Relaxed structures from a DFT study of Mn at the Σ5 (310)[001] symmetric tilt grain boundary in fcc Ir

They can include metastable forms and reference structures, such as a clean host or a free molecule. Learned potentials proposed many of the starting structures, and made any amorphous part.

A periodic cell (Ir175Mn, net moment 2.6 μB), relaxed in r2SCAN with the first 24 atoms held:
176
Lattice="7.69 6.0794 0 -7.69 6.0794 0 0 0 27.5599" pbc="T T T"
Ir -0.961 2.527 0.591
Ir 2.884 2.526 0.591
Ir -0.961 8.606 0.591
Ir 2.884 8.606 0.591
Ir -6.729 6.672 1.089
Ir -2.884 6.672 1.089
Ir 0.961 6.672 1.089
Ir 4.806 6.672 1.089
Ir -4.806 4.866 1.811
Ir -0.961 4.866 1.811
Ir 2.884 4.866 1.811
Ir -0.961 10.945 1.811
Ir -0.961 1.826 25.749
Ir -4.806 7.905 25.749
Ir -0.961 7.905 25.749
Ir 2.884 7.905 25.749
Ir -2.884 3.633 26.471
Ir 0.961 3.632 26.471
Ir -2.884 9.712 26.471
Ir 0.961 9.712 26.471
Ir -4.806 5.566 26.968
Ir -0.961 5.566 26.968
Ir 2.884 5.566 26.968
Ir 6.729 5.566 26.968
Ir -2.882 3.016 2.317
Ir 0.961 3.016 2.317
Ir -2.883 9.096 2.315
Ir 0.962 9.096 2.315
Ir -0.961 1.218 2.921
Ir -4.806 7.302 2.914
Ir -0.961 7.301 2.914
Ir 2.883 7.301 2.914
Ir -6.73 5.449 3.54
Ir -2.886 5.448 3.54
Ir 0.96 5.448 3.541
Ir 4.804 5.449 3.54
Ir -0.963 3.636 4.187
Ir 2.882 3.636 4.186
Ir -0.963 9.715 4.189
Ir 2.881 9.715 4.185
Ir 0.967 1.827 4.761
Ir -2.883 7.903 4.759
Ir 0.96 7.902 4.758
Ir 4.798 7.905 4.762
Ir -4.808 6.068 5.36
Ir -0.962 6.072 5.361
Ir 2.885 6.069 5.36
Ir 6.728 6.074 5.354
Ir -2.886 4.254 5.976
Ir 0.96 4.255 5.977
Ir 4.806 4.255 5.981
Ir 0.958 10.335 5.982
Ir -0.963 2.414 6.606
Ir 2.884 2.414 6.602
Ir -0.962 8.497 6.614
Ir 2.882 8.493 6.602
Ir -6.73 6.695 7.176
Ir -2.884 6.696 7.178
Ir 0.957 6.697 7.178
Ir 4.803 6.695 7.177
Ir -0.963 4.849 7.801
Ir -4.81 4.858 7.804
Ir 2.884 4.858 7.805
Ir -0.963 10.935 7.799
Ir -2.89 3.037 8.423
Ir 0.962 3.036 8.422
Ir -2.884 9.116 8.428
Ir 0.957 9.115 8.427
Ir -0.964 1.195 9.024
Ir -4.801 7.29 9.023
Ir -0.964 7.294 9.032
Ir 2.874 7.289 9.023
Ir -6.743 5.467 9.592
Ir -2.886 5.475 9.592
Ir 0.96 5.474 9.592
Ir 4.819 5.467 9.591
Ir -0.963 3.658 10.24
Ir 2.897 3.661 10.238
Ir 2.866 9.74 10.238
Mn -0.964 9.732 10.277
Ir 0.96 1.803 10.865
Ir -2.878 7.894 10.872
Ir 0.948 7.894 10.872
Ir 4.801 7.883 10.865
Ir -4.819 6.086 11.466
Ir -0.965 6.106 11.464
Ir 2.889 6.086 11.466
Ir 6.725 6.102 11.452
Ir -2.893 4.242 11.962
Ir 0.961 4.242 11.963
Ir 4.796 4.242 11.959
Ir 0.962 10.321 11.958
Ir -0.964 2.441 12.698
Ir 2.88 2.429 12.692
Ir -0.965 8.486 12.719
Ir 2.882 8.508 12.691
Ir -6.738 6.579 13.186
Ir -2.898 6.572 13.188
Ir 0.969 6.572 13.187
Ir 4.81 6.579 13.186
Ir -2.884 3.553 14.368
Ir 0.96 3.553 14.368
Ir -2.881 9.635 14.365
Ir 0.957 9.635 14.365
Ir -4.811 5.484 14.869
Ir -0.963 5.482 14.868
Ir 2.883 5.484 14.87
Ir 6.727 5.483 14.868
Ir 0.957 1.213 15.586
Ir -2.888 7.293 15.584
Ir 0.958 7.294 15.584
Ir 4.804 7.292 15.586
Ir -0.964 3.062 16.093
Ir 2.882 3.062 16.089
Ir -0.964 9.14 16.09
Ir 2.88 9.142 16.089
Ir -2.888 4.857 16.692
Ir 0.959 4.857 16.692
Ir 4.804 4.856 16.692
Ir 0.957 10.936 16.693
Ir -4.808 6.709 17.317
Ir -0.963 6.709 17.316
Ir 2.881 6.709 17.317
Ir 6.726 6.708 17.317
Ir -2.884 2.442 17.964
Ir 0.961 2.442 17.964
Ir -2.884 8.521 17.964
Ir 0.961 8.521 17.964
Ir -4.808 4.253 18.533
Ir -0.963 4.254 18.533
Ir 2.882 4.253 18.533
Ir -0.963 10.332 18.533
Ir -6.731 6.085 19.136
Ir -2.886 6.085 19.136
Ir 0.959 6.085 19.137
Ir 4.804 6.084 19.136
Ir -0.962 1.82 19.755
Ir -4.807 7.9 19.755
Ir -0.962 7.899 19.755
Ir 2.883 7.899 19.755
Ir -2.885 3.662 20.383
Ir 0.959 3.662 20.383
Ir -2.885 9.741 20.383
Ir 0.96 9.741 20.383
Ir -4.807 5.457 20.953
Ir -0.962 5.457 20.953
Ir 2.883 5.457 20.953
Ir 6.728 5.457 20.954
Ir 0.96 1.219 21.58
Ir -2.885 7.299 21.581
Ir 0.96 7.299 21.581
Ir 4.805 7.298 21.58
Ir -0.961 3.034 22.2
Ir 2.884 3.034 22.2
Ir -0.961 9.114 22.2
Ir 2.884 9.113 22.2
Ir -2.884 4.865 22.803
Ir 0.961 4.865 22.803
Ir 4.806 4.864 22.803
Ir 0.961 10.944 22.803
Ir -4.808 6.677 23.371
Ir -0.963 6.677 23.371
Ir 2.882 6.677 23.371
Ir 6.727 6.677 23.371
Ir -2.884 2.409 24.019
Ir 0.961 2.409 24.019
Ir -2.884 8.489 24.019
Ir 0.961 8.489 24.02
Ir -4.806 4.262 24.645
Ir -0.96 4.262 24.644
Ir 2.885 4.262 24.645
Ir -0.96 10.341 24.645
Ir -6.728 6.056 25.244
Ir -2.883 6.056 25.244
Ir 0.962 6.056 25.244
Ir 4.807 6.056 25.244

A periodic cell (Ir175Mn, net moment 2.7 μB), relaxed in r2SCAN with the first 24 atoms held:
176
Lattice="7.69 6.0794 0 -7.69 6.0794 0 0 0 27.5599" pbc="T T T"
Ir -0.961 2.527 0.591
Ir 2.884 2.526 0.591
Ir -0.961 8.606 0.591
Ir 2.884 8.606 0.591
Ir -6.729 6.672 1.089
Ir -2.884 6.672 1.089
Ir 0.961 6.672 1.089
Ir 4.806 6.672 1.089
Ir -4.806 4.866 1.811
Ir -0.961 4.866 1.811
Ir 2.884 4.866 1.811
Ir -0.961 10.945 1.811
Ir -0.961 1.826 25.749
Ir -4.806 7.905 25.749
Ir -0.961 7.905 25.749
Ir 2.884 7.905 25.749
Ir -2.884 3.633 26.471
Ir 0.961 3.632 26.471
Ir -2.884 9.712 26.471
Ir 0.961 9.712 26.471
Ir -4.806 5.566 26.968
Ir -0.961 5.566 26.968
Ir 2.884 5.566 26.968
Ir 6.729 5.566 26.968
Ir -2.883 3.019 2.316
Ir 0.962 3.018 2.314
Ir -2.883 9.098 2.317
Ir 0.962 9.097 2.314
Ir -0.962 1.223 2.913
Ir -4.806 7.304 2.915
Ir -0.962 7.303 2.915
Ir 2.884 7.302 2.914
Ir -2.885 5.45 3.541
Ir 4.805 5.449 3.546
Ir -6.73 5.45 3.54
Ir 0.959 5.45 3.54
Ir -0.964 3.638 4.187
Ir 2.881 3.639 4.187
Ir -0.963 9.719 4.188
Ir 2.883 9.717 4.187
Ir 0.961 1.826 4.755
Ir -2.885 7.905 4.759
Ir 0.959 7.906 4.754
Ir 4.805 7.905 4.756
Ir -4.807 6.074 5.362
Ir -0.962 6.074 5.361
Ir 2.878 6.076 5.361
Ir 6.733 6.076 5.361
Ir -2.885 4.26 5.982
Ir 0.961 4.255 5.979
Ir 4.804 4.263 5.978
Ir 0.958 10.334 5.979
Ir -0.963 2.418 6.604
Ir 2.883 2.418 6.607
Ir -0.963 8.497 6.608
Ir 2.882 8.497 6.603
Ir -6.734 6.7 7.17
Ir -2.886 6.703 7.184
Ir 0.964 6.7 7.17
Ir 4.804 6.704 7.181
Ir -4.805 4.86 7.804
Ir -0.965 4.861 7.804
Ir 2.881 4.858 7.804
Ir -0.961 10.937 7.804
Ir -2.886 3.04 8.422
Ir 0.957 3.048 8.422
Ir -2.886 9.119 8.422
Ir 0.959 9.127 8.422
Ir -0.961 1.21 9.025
Ir -4.81 7.291 9.03
Ir -0.963 7.291 9.031
Ir 2.877 7.29 9.026
Ir -6.725 5.483 9.59
Ir -2.886 5.497 9.604
Ir 0.954 5.483 9.59
Ir 4.804 5.471 9.596
Ir -0.962 3.671 10.24
Ir 2.889 3.659 10.242
Ir -0.971 9.737 10.241
Ir 2.88 9.75 10.24
Mn -2.887 7.898 10.85
Ir 0.97 1.814 10.866
Ir 0.947 7.894 10.866
Ir 4.803 7.895 10.868
Ir -4.798 6.112 11.471
Ir -0.977 6.112 11.471
Ir 2.878 6.101 11.462
Ir 6.727 6.101 11.462
Ir 4.802 4.241 11.957
Ir -2.888 4.264 11.966
Ir 0.962 4.256 11.972
Ir 0.952 10.334 11.972
Ir -0.965 2.445 12.687
Ir 2.891 2.448 12.678
Ir -0.974 8.528 12.679
Ir 2.881 8.525 12.687
Ir -6.734 6.591 13.189
Ir -2.887 6.605 13.175
Ir 0.961 6.591 13.189
Ir 4.803 6.581 13.187
Ir -2.884 3.548 14.367
Ir 0.96 3.545 14.368
Ir -2.885 9.621 14.364
Ir 0.96 9.624 14.369
Ir -4.815 5.475 14.864
Ir -0.957 5.476 14.864
Ir 2.882 5.477 14.864
Ir 6.725 5.476 14.864
Ir 0.957 1.207 15.59
Ir -2.887 7.282 15.588
Ir 0.958 7.287 15.591
Ir 4.803 7.288 15.586
Ir -0.965 3.056 16.093
Ir 2.881 3.054 16.092
Ir -0.964 9.133 16.092
Ir 2.882 9.135 16.092
Ir 0.96 4.85 16.693
Ir 4.803 4.849 16.688
Ir -2.887 4.851 16.688
Ir 0.956 10.929 16.693
Ir -4.808 6.702 17.316
Ir -0.964 6.702 17.317
Ir 2.882 6.704 17.317
Ir 6.726 6.704 17.317
Ir -2.884 2.436 17.965
Ir 0.961 2.435 17.965
Ir -2.884 8.515 17.965
Ir 0.961 8.515 17.966
Ir -4.808 4.249 18.533
Ir -0.963 4.248 18.534
Ir 2.881 4.249 18.532
Ir -0.963 10.328 18.532
Ir -6.732 6.079 19.137
Ir -2.886 6.079 19.137
Ir 0.959 6.079 19.136
Ir 4.804 6.079 19.136
Ir -0.962 1.815 19.756
Ir -4.807 7.895 19.755
Ir -0.962 7.895 19.755
Ir 2.883 7.895 19.756
Ir -2.885 3.658 20.383
Ir 0.959 3.658 20.382
Ir -2.885 9.736 20.381
Ir 0.96 9.737 20.383
Ir -4.807 5.453 20.954
Ir -0.962 5.453 20.954
Ir 2.883 5.452 20.954
Ir 6.728 5.453 20.954
Ir 0.96 1.216 21.581
Ir -2.885 7.295 21.581
Ir 0.96 7.295 21.581
Ir 4.804 7.295 21.581
Ir -0.961 3.031 22.2
Ir 2.884 3.031 22.2
Ir -0.961 9.111 22.2
Ir 2.884 9.111 22.2
Ir -2.884 4.862 22.803
Ir 0.961 4.862 22.804
Ir 4.806 4.862 22.802
Ir 0.961 10.942 22.804
Ir -4.808 6.675 23.371
Ir -0.963 6.675 23.371
Ir 2.882 6.675 23.371
Ir 6.727 6.675 23.371
Ir -2.884 2.408 24.019
Ir 0.961 2.408 24.019
Ir -2.884 8.487 24.019
Ir 0.961 8.487 24.019
Ir -4.805 4.261 24.645
Ir -0.96 4.261 24.645
Ir 2.885 4.261 24.645
Ir -0.961 10.34 24.645
Ir -6.728 6.056 25.244
Ir -2.883 6.056 25.244
Ir 0.962 6.056 25.244
Ir 4.807 6.055 25.244

A periodic cell (Ir175Mn, net moment 2.7 μB), relaxed in r2SCAN with the first 24 atoms held:
176
Lattice="7.69 6.0794 0 -7.69 6.0794 0 0 0 27.5599" pbc="T T T"
Ir -0.961 2.527 0.591
Ir 2.884 2.526 0.591
Ir -0.961 8.606 0.591
Ir 2.884 8.606 0.591
Ir -6.729 6.672 1.089
Ir -2.884 6.672 1.089
Ir 0.961 6.672 1.089
Ir 4.806 6.672 1.089
Ir -4.806 4.866 1.811
Ir -0.961 4.866 1.811
Ir 2.884 4.866 1.811
Ir -0.961 10.945 1.811
Ir -0.961 1.826 25.749
Ir -4.806 7.905 25.749
Ir -0.961 7.905 25.749
Ir 2.884 7.905 25.749
Ir -2.884 3.633 26.471
Ir 0.961 3.632 26.471
Ir -2.884 9.712 26.471
Ir 0.961 9.712 26.471
Ir -4.806 5.566 26.968
Ir -0.961 5.566 26.968
Ir 2.884 5.566 26.968
Ir 6.729 5.566 26.968
Ir -2.883 3.018 2.316
Ir 0.962 3.018 2.315
Ir -2.884 9.096 2.315
Ir 0.963 9.096 2.315
Ir -0.962 1.224 2.915
Ir -4.807 7.302 2.913
Ir -0.961 7.303 2.914
Ir 2.884 7.302 2.913
Ir -6.731 5.45 3.54
Ir -2.886 5.45 3.541
Ir 0.96 5.449 3.541
Ir 4.805 5.45 3.54
Ir -0.963 3.637 4.188
Ir 2.881 3.637 4.187
Ir -0.963 9.714 4.193
Ir 2.882 9.716 4.187
Ir 0.961 1.825 4.757
Ir -2.886 7.904 4.755
Ir 0.961 7.904 4.755
Ir 4.804 7.905 4.757
Ir -4.806 6.074 5.358
Ir -0.962 6.072 5.36
Ir 2.881 6.073 5.357
Ir 6.728 6.074 5.358
Ir -2.884 4.256 5.981
Ir 0.959 4.257 5.981
Ir 4.799 4.26 5.982
Ir 0.965 10.34 5.982
Ir -0.963 2.415 6.606
Ir 2.885 2.415 6.607
Ir -0.963 8.502 6.588
Ir 2.879 8.494 6.607
Ir -6.729 6.698 7.175
Ir -2.882 6.7 7.182
Ir 0.956 6.7 7.182
Ir 4.801 6.698 7.175
Ir -4.806 4.858 7.8
Ir -0.963 4.857 7.813
Ir 2.88 4.858 7.8
Ir -0.963 10.94 7.808
Ir -2.885 3.041 8.422
Ir 0.957 3.041 8.422
Ir -2.882 9.118 8.422
Ir 0.954 9.118 8.422
Ir -0.964 1.203 9.023
Ir -4.805 7.291 9.026
Ir -0.964 7.287 9.025
Ir 2.878 7.292 9.026
Ir -6.728 5.472 9.591
Ir -2.873 5.477 9.602
Ir 0.947 5.477 9.601
Ir 4.801 5.473 9.591
Ir -0.964 3.651 10.25
Ir 2.877 3.667 10.236
Ir 2.885 9.746 10.235
Ir -0.964 9.729 10.251
Ir 0.963 1.812 10.865
Ir -2.866 7.882 10.87
Ir 0.937 7.881 10.871
Ir 4.797 7.892 10.864
Ir -4.796 6.099 11.464
Mn -0.965 6.082 11.52
Ir 2.865 6.1 11.464
Ir 6.725 6.098 11.461
Ir 4.798 4.249 11.968
Ir -2.904 4.253 11.97
Ir 0.972 4.254 11.97
Ir 0.96 10.328 11.968
Ir 2.892 2.438 12.692
Ir -0.965 2.454 12.677
Ir 2.869 8.517 12.693
Ir -0.966 8.559 12.71
Ir -6.728 6.588 13.185
Ir -2.888 6.592 13.177
Ir 0.959 6.592 13.178
Ir 4.799 6.587 13.185
Ir -2.886 3.551 14.37
Ir 0.962 3.552 14.37
Ir -2.89 9.63 14.371
Ir 0.966 9.629 14.371
Ir -0.963 5.484 14.848
Ir -4.811 5.474 14.87
Ir 2.884 5.474 14.87
Ir 6.727 5.486 14.865
Ir 0.959 1.21 15.587
Ir -2.881 7.286 15.586
Ir 0.952 7.287 15.587
Ir 4.802 7.29 15.587
Ir -0.964 3.061 16.093
Ir 2.88 3.056 16.093
Ir -0.964 9.137 16.087
Ir 2.882 9.135 16.093
Ir -2.886 4.853 16.692
Ir 0.957 4.853 16.692
Ir 4.804 4.853 16.692
Ir 0.958 10.933 16.692
Ir -4.807 6.706 17.316
Ir -0.964 6.704 17.317
Ir 2.88 6.706 17.316
Ir 6.727 6.707 17.317
Ir -2.883 2.438 17.965
Ir 0.96 2.438 17.965
Ir -2.884 8.518 17.964
Ir 0.961 8.518 17.964
Ir -4.808 4.25 18.533
Ir -0.963 4.251 18.534
Ir 2.882 4.251 18.533
Ir -0.963 10.33 18.53
Ir -6.731 6.082 19.137
Ir -2.887 6.082 19.137
Ir 0.959 6.082 19.137
Ir 4.803 6.082 19.137
Ir -0.962 1.818 19.755
Ir -4.807 7.897 19.756
Ir -0.962 7.896 19.755
Ir 2.883 7.897 19.756
Ir -2.886 3.659 20.383
Ir 0.96 3.659 20.383
Ir -2.886 9.739 20.381
Ir 0.96 9.739 20.381
Ir -4.807 5.455 20.954
Ir -0.962 5.455 20.954
Ir 2.883 5.455 20.954
Ir 6.728 5.454 20.953
Ir 0.96 1.217 21.581
Ir -2.885 7.297 21.581
Ir 0.96 7.297 21.581
Ir 4.805 7.297 21.581
Ir -0.961 3.033 22.2
Ir 2.884 3.032 22.2
Ir -0.961 9.112 22.199
Ir 2.884 9.112 22.2
Ir -2.884 4.863 22.803
Ir 0.961 4.863 22.803
Ir 4.806 4.863 22.802
Ir 0.961 10.942 22.803
Ir -4.808 6.676 23.371
Ir -0.963 6.676 23.371
Ir 2.882 6.676 23.371
Ir 6.727 6.676 23.371
Ir -2.884 2.408 24.019
Ir 0.961 2.408 24.019
Ir -2.884 8.488 24.019
Ir 0.961 8.488 24.019
Ir -4.805 4.261 24.645
Ir -0.96 4.262 24.645
Ir 2.885 4.261 24.645
Ir -0.96 10.341 24.644
Ir -6.728 6.056 25.244
Ir -2.883 6.056 25.244
Ir 0.963 6.056 25.244
Ir 4.807 6.055 25.243

A periodic cell (Ir175Mn, net moment 3.4 μB), relaxed in r2SCAN with the first 24 atoms held:
176
Lattice="7.69 6.0794 0 -7.69 6.0794 0 0 0 27.5599" pbc="T T T"
Ir -0.961 2.527 0.591
Ir 2.884 2.526 0.591
Ir -0.961 8.606 0.591
Ir 2.884 8.606 0.591
Ir -6.729 6.672 1.089
Ir -2.884 6.672 1.089
Ir 0.961 6.672 1.089
Ir 4.806 6.672 1.089
Ir -4.806 4.866 1.811
Ir -0.961 4.866 1.811
Ir 2.884 4.866 1.811
Ir -0.961 10.945 1.811
Ir -0.961 1.826 25.749
Ir -4.806 7.905 25.749
Ir -0.961 7.905 25.749
Ir 2.884 7.905 25.749
Ir -2.884 3.633 26.471
Ir 0.961 3.632 26.471
Ir -2.884 9.712 26.471
Ir 0.961 9.712 26.471
Ir -4.806 5.566 26.968
Ir -0.961 5.566 26.968
Ir 2.884 5.566 26.968
Ir 6.729 5.566 26.968
Ir -2.882 3.014 2.316
Ir 0.961 3.013 2.316
Ir -2.883 9.095 2.313
Ir 0.962 9.095 2.313
Ir -0.962 1.216 2.92
Ir -4.806 7.299 2.913
Ir -0.961 7.298 2.913
Ir 2.883 7.299 2.913
Ir -6.729 5.444 3.539
Ir -2.885 5.445 3.54
Ir 0.959 5.445 3.54
Ir 4.803 5.444 3.54
Ir -0.964 3.631 4.187
Ir 2.881 3.63 4.185
Ir -0.963 9.711 4.186
Ir 2.882 9.71 4.185
Ir 0.961 1.817 4.756
Ir -2.883 7.897 4.755
Ir 0.959 7.897 4.755
Ir 4.805 7.897 4.756
Ir -4.806 6.064 5.356
Ir -0.962 6.065 5.357
Ir 2.881 6.064 5.356
Ir 6.728 6.062 5.368
Ir -2.887 4.247 5.977
Ir 0.961 4.247 5.977
Ir 4.804 4.247 5.976
Ir 0.959 10.327 5.976
Ir -0.963 2.404 6.603
Ir 2.888 2.407 6.601
Ir -0.963 8.482 6.606
Ir 2.877 8.486 6.601
Ir -6.721 6.691 7.179
Ir -2.885 6.686 7.176
Ir 0.959 6.686 7.176
Ir 4.794 6.691 7.18
Ir -4.812 4.841 7.801
Ir -0.963 4.843 7.801
Ir 2.885 4.842 7.802
Ir -0.963 10.929 7.788
Ir -2.89 3.026 8.414
Ir 0.961 3.026 8.414
Ir -2.879 9.107 8.427
Ir 0.951 9.107 8.428
Ir -0.964 1.196 9.026
Ir -4.807 7.275 9.018
Ir -0.964 7.279 9.038
Ir 2.879 7.275 9.017
Ir -6.737 5.455 9.59
Ir -2.885 5.462 9.59
Ir 0.958 5.462 9.591
Ir 4.81 5.455 9.59
Ir -0.964 3.624 10.228
Ir 2.884 3.644 10.234
Ir 2.879 9.724 10.234
Ir -0.963 9.729 10.265
Ir 0.961 1.785 10.862
Ir -2.867 7.87 10.882
Ir 0.937 7.87 10.883
Ir 4.8 7.865 10.862
Ir -0.965 6.045 11.435
Ir -4.807 6.08 11.452
Ir 2.876 6.08 11.452
Ir 6.724 6.062 11.47
Ir -2.887 4.222 11.954
Ir 0.955 4.221 11.953
Ir 4.783 4.232 11.972
Ir 0.976 10.31 11.973
Ir -0.964 2.424 12.691
Ir 2.895 2.418 12.688
Ir 2.866 8.497 12.688
Mn -0.966 8.466 12.904
Ir -2.902 6.543 13.183
Ir 0.974 6.542 13.183
Ir -6.724 6.577 13.19
Ir 4.795 6.577 13.19
Ir -2.883 3.564 14.366
Ir 0.959 3.565 14.366
Ir -2.933 9.672 14.373
Ir 1.008 9.671 14.373
Ir -4.802 5.507 14.888
Ir -0.964 5.503 14.858
Ir 2.873 5.508 14.89
Ir 6.726 5.493 14.861
Ir 0.957 1.227 15.59
Ir -2.887 7.313 15.571
Ir 0.958 7.313 15.571
Ir 4.803 7.307 15.59
Ir -0.964 3.078 16.094
Ir 2.867 3.075 16.108
Ir -0.964 9.162 16.05
Ir 2.895 9.155 16.108
Ir -2.883 4.876 16.694
Ir 0.953 4.875 16.694
Ir 4.804 4.874 16.7
Ir 0.958 10.954 16.7
Ir -4.805 6.725 17.318
Ir -0.964 6.728 17.309
Ir 2.878 6.724 17.318
Ir 6.726 6.721 17.321
Ir -2.883 2.456 17.968
Ir 0.959 2.456 17.969
Ir -2.88 8.536 17.957
Ir 0.956 8.536 17.957
Ir -4.808 4.268 18.536
Ir -0.963 4.267 18.535
Ir 2.881 4.268 18.536
Ir -0.964 10.347 18.534
Ir -6.73 6.098 19.142
Ir -2.884 6.098 19.135
Ir 0.956 6.099 19.135
Ir 4.803 6.098 19.142
Ir -0.962 1.831 19.757
Ir -4.804 7.912 19.757
Ir -0.962 7.912 19.752
Ir 2.88 7.912 19.757
Ir -2.886 3.672 20.385
Ir 0.96 3.672 20.385
Ir -2.886 9.752 20.382
Ir 0.96 9.752 20.382
Ir -4.806 5.467 20.955
Ir -0.962 5.467 20.954
Ir 2.881 5.467 20.955
Ir 6.728 5.467 20.955
Ir 0.962 1.228 21.582
Ir -2.884 7.307 21.581
Ir 0.959 7.307 21.58
Ir 4.802 7.308 21.582
Ir -0.961 3.041 22.2
Ir 2.885 3.042 22.201
Ir -0.961 9.121 22.199
Ir 2.884 9.122 22.201
Ir -2.884 4.871 22.804
Ir 0.961 4.871 22.804
Ir 4.806 4.871 22.803
Ir 0.961 10.95 22.804
Ir -4.807 6.683 23.372
Ir -0.963 6.683 23.371
Ir 2.881 6.683 23.372
Ir 6.727 6.682 23.37
Ir -2.884 2.414 24.02
Ir 0.961 2.414 24.02
Ir -2.884 8.494 24.02
Ir 0.961 8.493 24.02
Ir -4.805 4.265 24.645
Ir -0.96 4.265 24.646
Ir 2.885 4.265 24.645
Ir -0.96 10.344 24.645
Ir -6.728 6.059 25.244
Ir -2.883 6.059 25.245
Ir 0.962 6.059 25.244
Ir 4.807 6.059 25.244

A periodic cell (Ir175Mn, net moment 2.6 μB), relaxed in r2SCAN with the first 24 atoms held:
176
Lattice="7.69 6.0794 0 -7.69 6.0794 0 0 0 27.5599" pbc="T T T"
Ir -0.961 2.527 0.591
Ir 2.884 2.526 0.591
Ir -0.961 8.606 0.591
Ir 2.884 8.606 0.591
Ir -6.729 6.672 1.089
Ir -2.884 6.672 1.089
Ir 0.961 6.672 1.089
Ir 4.806 6.672 1.089
Ir -4.806 4.866 1.811
Ir -0.961 4.866 1.811
Ir 2.884 4.866 1.811
Ir -0.961 10.945 1.811
Ir -0.961 1.826 25.749
Ir -4.806 7.905 25.749
Ir -0.961 7.905 25.749
Ir 2.884 7.905 25.749
Ir -2.884 3.633 26.471
Ir 0.961 3.632 26.471
Ir -2.884 9.712 26.471
Ir 0.961 9.712 26.471
Ir -4.806 5.566 26.968
Ir -0.961 5.566 26.968
Ir 2.884 5.566 26.968
Ir 6.729 5.566 26.968
Ir -2.883 3.015 2.319
Ir 0.962 3.019 2.316
Ir -2.883 9.096 2.316
Ir 0.962 9.098 2.316
Ir -0.958 1.222 2.913
Ir -4.806 7.303 2.915
Ir -0.961 7.303 2.915
Ir 2.881 7.302 2.914
Ir -6.73 5.449 3.541
Ir 0.96 5.449 3.541
Ir -2.886 5.45 3.542
Ir 4.805 5.452 3.543
Ir -0.965 3.637 4.188
Ir 2.882 3.639 4.189
Ir -0.963 9.719 4.19
Ir 2.883 9.717 4.189
Ir 0.961 1.825 4.757
Ir -2.884 7.906 4.758
Ir 0.959 7.904 4.757
Ir 4.805 7.904 4.768
Ir -4.807 6.074 5.36
Ir -0.962 6.074 5.359
Ir 2.885 6.074 5.362
Ir 6.726 6.074 5.362
Ir -2.885 4.258 5.979
Ir 0.959 4.26 5.978
Ir 4.804 4.256 5.983
Ir 0.959 10.339 5.978
Ir -0.956 2.419 6.614
Ir 2.882 2.418 6.609
Ir -0.962 8.498 6.609
Ir 2.875 8.499 6.614
Ir -6.732 6.696 7.178
Ir -2.886 6.704 7.18
Ir 0.96 6.696 7.178
Ir 4.804 6.701 7.179
Ir -4.807 4.862 7.803
Ir -0.964 4.862 7.803
Ir 2.884 4.857 7.812
Ir -0.965 10.936 7.812
Ir -2.887 3.05 8.43
Ir 0.947 3.041 8.411
Ir -2.887 9.128 8.438
Ir 0.97 9.121 8.411
Ir -0.967 1.208 9.028
Ir -4.806 7.296 9.027
Ir -0.967 7.296 9.027
Ir 2.883 7.288 9.029
Ir -6.733 5.483 9.597
Ir -2.886 5.483 9.597
Ir 0.961 5.483 9.597
Ir 4.804 5.462 9.608
Ir -0.961 3.665 10.243
Ir 2.879 9.745 10.243
Ir 2.877 3.664 10.258
Ir -0.959 9.743 10.258
Ir 0.969 1.823 10.867
Ir -2.887 7.91 10.868
Ir 0.947 7.902 10.868
Ir 4.802 7.88 10.878
Ir -4.812 6.103 11.465
Ir -0.964 6.103 11.466
Ir 2.874 6.109 11.456
Ir 6.729 6.108 11.457
Ir -2.888 4.253 11.969
Ir 0.968 4.254 11.97
Mn 4.801 4.275 11.992
Ir 0.945 10.334 11.971
Ir -0.963 2.447 12.694
Ir 2.883 2.437 12.697
Ir -0.967 8.515 12.698
Ir 2.879 8.527 12.694
Ir -6.733 6.595 13.19
Ir -2.888 6.597 13.183
Ir 0.959 6.595 13.19
Ir 4.803 6.56 13.175
Ir -2.885 9.636 14.343
Ir 0.955 3.546 14.371
Ir -2.885 3.551 14.37
Ir 0.966 9.625 14.371
Ir 2.881 5.471 14.846
Ir 6.726 5.471 14.846
Ir -4.809 5.478 14.865
Ir -0.964 5.479 14.864
Ir 0.956 1.207 15.59
Ir -2.887 7.288 15.585
Ir 0.959 7.286 15.589
Ir 4.802 7.285 15.581
Ir -0.966 3.055 16.091
Ir 2.882 3.056 16.083
Ir -0.965 9.136 16.082
Ir 2.883 9.134 16.091
Ir -2.887 4.852 16.692
Ir 0.96 4.852 16.689
Ir 4.803 4.851 16.68
Ir 0.956 10.931 16.689
Ir -4.808 6.705 17.314
Ir -0.965 6.705 17.314
Ir 2.883 6.701 17.312
Ir 6.725 6.701 17.312
Ir -2.885 2.436 17.962
Ir 0.961 2.437 17.963
Ir -2.884 8.518 17.96
Ir 0.96 8.516 17.963
Ir -4.809 4.249 18.532
Ir -0.963 4.249 18.532
Ir 2.882 4.249 18.528
Ir -0.964 10.328 18.528
Ir -6.732 6.08 19.134
Ir -2.887 6.081 19.135
Ir 0.958 6.08 19.134
Ir 4.803 6.079 19.133
Ir -0.961 1.815 19.752
Ir -4.807 7.896 19.753
Ir -0.962 7.896 19.753
Ir 2.882 7.895 19.752
Ir -2.885 3.658 20.38
Ir 0.96 3.659 20.381
Ir -2.885 9.737 20.38
Ir 0.959 9.738 20.381
Ir -4.807 5.454 20.952
Ir -0.962 5.454 20.952
Ir 2.883 5.453 20.951
Ir 6.728 5.453 20.951
Ir 0.96 1.216 21.579
Ir -2.885 7.296 21.58
Ir 0.959 7.296 21.579
Ir 4.805 7.295 21.577
Ir -0.961 3.031 22.197
Ir 2.884 3.032 22.199
Ir -0.961 9.111 22.198
Ir 2.884 9.111 22.197
Ir -2.884 4.862 22.802
Ir 0.961 4.862 22.802
Ir 4.806 4.863 22.801
Ir 0.961 10.942 22.802
Ir -4.808 6.675 23.371
Ir -0.963 6.675 23.371
Ir 2.882 6.676 23.37
Ir 6.727 6.676 23.37
Ir -2.884 2.408 24.018
Ir 0.961 2.408 24.018
Ir -2.884 8.488 24.019
Ir 0.961 8.487 24.018
Ir -4.806 4.261 24.644
Ir -0.96 4.261 24.644
Ir 2.885 4.261 24.644
Ir -0.961 10.341 24.644
Ir -6.728 6.055 25.243
Ir -2.883 6.055 25.243
Ir 0.962 6.056 25.243
Ir 4.807 6.056 25.242
